Relaxed structures: P63/mmc Ti(10-10) on R-3m AgInO2(01-12)

5 cells of Ti(10-10) on 3 of AgInO2(01-12), with [2-423] along [20-2-1]; the film is strained by +0.1% and −4.9% in the plane and +2.9% along its normal. The learned potential PET-MAD placed the film on the substrate, for up to three pairs of terminations. DFT then relaxed up to 6 Å on each side of the interface, with the rest of the substrate held and the rest of the film rigid, and the same atoms of each slab alone.

The interface (Ag27In27O54Ti50), relaxed in r2SCAN+rVV10:
158
Lattice="3.2755 6.5816 0 -6.5509 6.5816 0 0 0 50.4" pbc="T T F"
O -0.001 2.051 7.397
O -3.276 8.633 7.397
O -0.001 8.633 7.397
In -1.638 3.17 8.035
In -4.914 9.751 8.035
In -1.638 9.751 8.035
Ag 0.001 0.081 8.089
Ag -3.275 6.663 8.089
Ag 0.001 6.663 8.089
O -3.275 4.594 8.498
O 0 4.594 8.498
O -3.276 11.176 8.498
O -1.638 2.88 10.167
O -4.913 9.462 10.167
O -1.638 9.462 10.167
In -3.275 4.196 10.67
In 0 4.196 10.67
In -3.275 10.778 10.67
Ag -4.911 7.475 10.754
Ag -1.635 7.475 10.754
Ag 1.64 7.475 10.754
O -4.913 5.473 11.285
O -1.637 5.473 11.285
O 1.638 5.473 11.285
O -3.276 3.678 12.798
O 0 3.678 12.798
O -3.275 10.26 12.798
Ag 0 1.691 13.394
In -4.913 4.982 13.394
In -1.638 4.982 13.394
In 1.638 4.982 13.394
Ag -3.276 8.273 13.394
Ag 0 8.273 13.394
O -3.276 6.286 13.99
O 0 6.286 13.99
O -3.276 12.868 13.99
O -1.638 4.493 15.515
O 1.638 4.493 15.515
O -1.638 11.075 15.515
Ag -1.638 2.506 16.111
In -3.276 5.797 16.111
In 0 5.797 16.111
Ag -4.913 9.088 16.111
Ag -1.638 9.088 16.111
In -3.276 12.379 16.111
O -4.913 7.101 16.707
O -1.638 7.101 16.707
O 1.638 7.101 16.707
O -3.275 5.309 18.232
O 0 5.309 18.232
O -3.276 11.89 18.232
Ag -3.276 3.322 18.828
Ag 0 3.321 18.828
In -4.913 6.612 18.828
In -1.638 6.612 18.828
In 1.638 6.612 18.828
Ag -3.275 9.903 18.828
O 0 1.334 19.424
O -3.276 7.916 19.424
O 0 7.916 19.424
O -4.913 6.123 20.949
O -1.638 6.124 20.949
O 1.638 6.124 20.949
In 0 0.846 21.545
Ag -1.638 4.136 21.545
Ag 1.638 4.136 21.545
In -3.276 7.427 21.545
In 0 7.427 21.545
Ag -1.638 10.718 21.545
O -1.638 2.15 22.141
O -4.913 8.731 22.141
O -1.638 8.731 22.141
O 0 0.357 23.666
O -3.275 6.939 23.666
O 0 6.939 23.666
In -1.638 1.661 24.262
Ag -3.276 4.952 24.262
Ag 0 4.952 24.262
In -4.913 8.242 24.262
In -1.638 8.242 24.262
Ag -3.276 11.533 24.262
O 0 2.965 24.858
O -3.276 9.546 24.858
O 0 9.546 24.858
O -1.658 7.702 26.442
O -4.896 7.796 26.421
O 1.667 7.757 26.36
Ag 1.595 5.69 26.61
Ag -4.854 5.703 26.665
Ag -1.714 5.66 26.939
In -0.005 2.467 26.971
In 0.017 8.937 26.986
In -3.267 9.07 27.015
O -1.552 10.278 27.449
O 1.567 3.772 27.463
O -1.654 3.66 27.662
Ag 3.036 6.542 28.902
O 0.714 7.863 29.237
O -3.26 9.169 29.352
In -1.668 11.056 29.435
In 1.628 4.164 29.534
O 0.147 2.4 29.589
In -1.828 3.368 29.774
Ag -4.233 7.022 29.884
Ag -1.574 7.766 30.082
O 0.112 5.431 30.827
Ti 0.856 7.218 30.961
Ti -3.26 9.426 31.311
Ti 0.334 1.731 31.377
Ti -0.438 10.097 31.734
Ti -1.586 5.468 31.776
O 2.413 6.447 32.021
O -3.643 5.399 32.234
Ti -2.439 12.067 32.313
Ti 1.212 4.628 32.402
Ti -3.7 7.268 32.808
Ti -1.131 7.981 32.91
Ti -1.422 3.04 33.042
Ti 2.141 7.15 33.894
Ti -2.62 10.021 34.121
Ti -3.273 4.788 34.154
Ti -5.328 8.88 34.159
Ti -0.543 5.856 34.35
Ti -5.38 6.157 35.211
Ti -0.154 8.733 35.247
Ti 1.806 4.803 35.304
Ti -2.821 7.453 35.339
Ti -0.955 3.378 35.494
Ti 0.033 1.428 36.917
Ti -1.932 5.377 36.917
Ti 0.688 6.693 36.917
Ti -3.898 9.326 36.917
Ti -1.277 10.642 36.917
Ti -2.259 2.742 37.903
Ti 0.361 4.058 37.903
Ti -4.224 6.691 37.903
Ti -1.604 8.007 37.903
Ti -3.569 11.956 37.903
Ti -3.241 4.721 39.499
Ti -0.621 6.038 39.499
Ti 1.999 7.354 39.499
Ti -5.207 8.67 39.499
Ti -2.586 9.987 39.499
Ti -0.949 3.402 40.493
Ti 1.671 4.719 40.493
Ti -5.535 6.035 40.493
Ti -2.915 7.351 40.493
Ti -0.294 8.667 40.493
Ti 0.024 1.417 42.044
Ti -1.941 5.366 42.044
Ti 0.679 6.683 42.044
Ti -3.906 9.315 42.044
Ti -1.286 10.632 42.044
Ti -2.267 2.732 42.996
Ti 0.353 4.048 42.996
Ti -4.232 6.681 42.996
Ti -1.612 7.997 42.996
Ti -3.577 11.946 42.996

The strained slab of P63/mmc Ti(10-10) alone (Ti50), relaxed in r2SCAN+rVV10:
50
Lattice="3.2755 6.5816 0 -6.5509 6.5816 0 0 0 25.6" pbc="T T F"
Ti 0.142 1.468 7.184
Ti -1.824 5.417 7.184
Ti 0.797 6.734 7.184
Ti -3.789 9.366 7.184
Ti -1.169 10.682 7.184
Ti -2.152 2.785 8.107
Ti 0.468 4.101 8.107
Ti -4.118 6.734 8.107
Ti -1.497 8.05 8.107
Ti -3.463 11.999 8.107
Ti -3.133 4.761 9.716
Ti -0.513 6.077 9.716
Ti 2.107 7.393 9.716
Ti -5.099 8.71 9.716
Ti -2.478 10.026 9.716
Ti -0.84 3.444 10.689
Ti 1.78 4.76 10.689
Ti -5.426 6.076 10.689
Ti -2.806 7.393 10.689
Ti -0.185 8.709 10.689
Ti 0.143 1.469 12.308
Ti -1.823 5.418 12.308
Ti 0.798 6.734 12.308
Ti -3.788 9.367 12.308
Ti -1.168 10.683 12.308
Ti -2.15 2.783 13.293
Ti 0.471 4.099 13.293
Ti -4.115 6.732 13.293
Ti -1.495 8.048 13.293
Ti -3.46 11.997 13.293
Ti -3.132 4.763 14.889
Ti -0.512 6.079 14.889
Ti 2.109 7.395 14.889
Ti -5.097 8.711 14.889
Ti -2.477 10.028 14.889
Ti -0.84 3.443 15.883
Ti 1.781 4.76 15.883
Ti -5.425 6.076 15.883
Ti -2.805 7.392 15.883
Ti -0.185 8.708 15.883
Ti 0.134 1.458 17.434
Ti -1.831 5.407 17.434
Ti 0.789 6.723 17.434
Ti -3.797 9.356 17.434
Ti -1.176 10.673 17.434
Ti -2.158 2.773 18.386
Ti 0.463 4.09 18.386
Ti -4.123 6.722 18.386
Ti -1.502 8.039 18.386
Ti -3.468 11.987 18.386
